Relaxed crystal structures

NbRu3SnSb3 (R3), relaxed in r2SCAN+rVV10:
{"group": "R3", "cell": {"a": 7.454, "c": 9.05}, "sites": [["Nb", "3a", 0, 0, 0.138], ["Ru", "9b", 0.0716, 0.6643, 0.2935], ["Sn", "3a", 0, 0, 0.8341], ["Sb", "9b", 0.2727, 0.0463, 0.3957]]}

Th3Sb4 (I-43d), relaxed in r2SCAN+rVV10:
{"group": "I-43d", "cell": {"a": 9.436}, "sites": [["Th", "12a", 0.375, 0, 0.25], ["Sb", "16c", 0.0791, 0.0791, 0.0791]]}

Th3BiSb3 (R3c), relaxed in r2SCAN+rVV10:
{"group": "R3c", "cell": {"a": 13.388, "c": 8.235}, "sites": [["Th", "18b", 0.8309, 0.043, 0.4167], ["Bi", "6a", 0, 0, 0.1576], ["Sb", "18b", 0.8851, 0.2722, 0.6142]]}

LaTh2Sb3Te (Cc), relaxed in r2SCAN+rVV10:
{"group": "Cc", "cell": {"a": 9.498, "b": 13.484, "c": 8.213, "beta": 125.17}, "sites": [["Th", "4a", 0.0625, 0.1904, 0.625], ["Th", "4a", 0.6751, 0.0656, 0.8626], ["La", "4a", 0.2508, 0.8724, 0.7478], ["Te", "4a", -0.0093, -0.0007, 0.8386], ["Sb", "4a", 0.4022, 0.2514, 0.6553], ["Sb", "4a", 0.1722, 0.6684, 0.4939], ["Sb", "4a", 0.4198, 0.0801, -0.0058]]}

NdTh2Sb3Te (Cc), relaxed in r2SCAN+rVV10:
{"group": "Cc", "cell": {"a": 9.447, "b": 13.4, "c": 8.164, "beta": 125.16}, "sites": [["Th", "4a", 0.0625, 0.1907, 0.625], ["Th", "4a", 0.676, 0.065, 0.8647], ["Nd", "4a", 0.2525, 0.8724, 0.7499], ["Te", "4a", -0.0049, -0.0001, 0.8432], ["Sb", "4a", 0.4042, 0.2515, 0.6537], ["Sb", "4a", 0.1704, 0.6702, 0.4961], ["Sb", "4a", 0.4179, 0.0789, -0.0047]]}

Th3Sb3As (R3c), relaxed in r2SCAN+rVV10:
{"group": "R3c", "cell": {"a": 13.22, "c": 7.962}, "sites": [["Th", "18b", 0.8395, 0.038, 0.4167], ["As", "6a", 0, 0, 0.156], ["Sb", "18b", 0.889, 0.272, 0.6134]]}

La3Th9Sb13Te3 (R3), relaxed in r2SCAN+rVV10:
{"group": "R3", "cell": {"a": 13.421, "c": 16.418}, "sites": [["La", "9b", 0.1623, 0.9591, 0.2083], ["Th", "9b", 0.1649, 0.9587, 0.7064], ["Th", "9b", 0.8343, 0.5417, 0.2893], ["Th", "9b", 0.1686, 0.211, 0.4599], ["Sb", "3a", 0, 0, 0.0731], ["Sb", "3a", 0, 0, 0.336], ["Sb", "3a", 0, 0, 0.5779], ["Sb", "3a", 0, 0, 0.827], ["Sb", "9b", 0.7807, 0.0607, 0.6403], ["Sb", "9b", 0.6124, 0.7291, 0.556], ["Sb", "9b", 0.4446, 0.3955, 0.4704], ["Te", "9b", 0.2821, 0.063, 0.391]]}
